Relaxed structures: P-3m1 Ge2Sb2Te5(0001) on Cmcm NaAlF4(010)

5 cells of Ge2Sb2Te5(0001) on 4 of NaAlF4(010), with [1-100] along [100]; the film is strained by −1.7% and −1.9% in the plane and +1.9% along its normal. The learned potential PET-MAD placed the film on the substrate, for up to three pairs of terminations. DFT then relaxed up to 6 Å on each side of the interface, with the rest of the substrate held and the rest of the film rigid, and the same atoms of each slab alone.

The strained slab of P-3m1 Ge2Sb2Te5(0001) alone (20 Ge, 20 Sb and 50 Te atoms), relaxed in r2SCAN+rVV10:
90
Lattice="-7.2127 0 0 -3.6063 -10.4296 0 0 0 46.08" pbc="T T F"
Te -8.945 -8.422 6.985
Te -5.339 -6.335 6.984
Te -1.734 -4.25 6.982
Te -5.34 -2.164 6.983
Te -1.732 -0.077 6.984
Sb -6.537 -8.418 8.723
Sb -2.932 -6.332 8.724
Sb -6.539 -4.247 8.722
Sb -2.93 -2.161 8.722
Sb -6.538 -0.075 8.723
Te -4.134 -8.421 10.777
Te -7.742 -6.332 10.775
Te -4.133 -4.247 10.776
Te -7.742 -2.162 10.775
Te -4.134 -0.075 10.775
Ge -8.942 -8.424 12.462
Ge -5.336 -6.338 12.462
Ge -1.729 -4.252 12.462
Ge -5.336 -2.166 12.462
Ge -1.729 -0.08 12.462
Te -6.536 -8.421 14.209
Te -2.929 -6.335 14.209
Te -6.536 -4.249 14.209
Te -2.929 -2.163 14.209
Te -6.536 -0.077 14.209
Ge -4.135 -8.424 15.961
Ge -7.741 -6.338 15.961
Ge -4.135 -4.252 15.961
Ge -7.741 -2.166 15.961
Ge -4.135 -0.08 15.961
Te -8.941 -8.421 17.65
Te -5.334 -6.335 17.65
Te -1.728 -4.249 17.65
Te -5.334 -2.163 17.65
Te -1.728 -0.077 17.65
Sb -6.535 -8.424 19.714
Sb -2.929 -6.338 19.714
Sb -6.535 -4.252 19.714
Sb -2.929 -2.166 19.714
Sb -6.535 -0.08 19.714
Te -4.128 -8.421 21.45
Te -7.735 -6.335 21.45
Te -4.128 -4.249 21.45
Te -7.735 -2.163 21.45
Te -4.128 -0.077 21.45
Te -8.942 -8.422 24.631
Te -5.336 -6.336 24.631
Te -1.729 -4.25 24.631
Te -5.336 -2.164 24.631
Te -1.729 -0.078 24.631
Sb -6.538 -8.421 26.367
Sb -2.931 -6.335 26.367
Sb -6.538 -4.249 26.367
Sb -2.931 -2.163 26.367
Sb -6.538 -0.077 26.367
Te -4.134 -8.421 28.433
Te -7.74 -6.335 28.433
Te -4.134 -4.25 28.433
Te -7.74 -2.164 28.433
Te -4.134 -0.078 28.433
Ge -8.942 -8.424 30.123
Ge -5.336 -6.338 30.123
Ge -1.729 -4.252 30.123
Ge -5.336 -2.166 30.123
Ge -1.729 -0.08 30.123
Te -6.536 -8.421 31.87
Te -2.929 -6.335 31.87
Te -6.536 -4.249 31.87
Te -2.929 -2.163 31.87
Te -6.536 -0.077 31.87
Ge -4.135 -8.424 33.621
Ge -7.741 -6.338 33.621
Ge -4.135 -4.252 33.621
Ge -7.741 -2.166 33.621
Ge -4.135 -0.08 33.621
Te -8.937 -8.419 35.307
Te -5.331 -6.333 35.307
Te -1.725 -4.247 35.307
Te -5.331 -2.161 35.307
Te -1.725 -0.075 35.307
Sb -6.528 -8.421 37.359
Sb -2.922 -6.335 37.359
Sb -6.528 -4.249 37.359
Sb -2.922 -2.163 37.359
Sb -6.528 -0.077 37.359
Te -4.123 -8.419 39.098
Te -7.73 -6.333 39.098
Te -4.123 -4.247 39.098
Te -7.73 -2.161 39.098
Te -4.123 -0.075 39.098
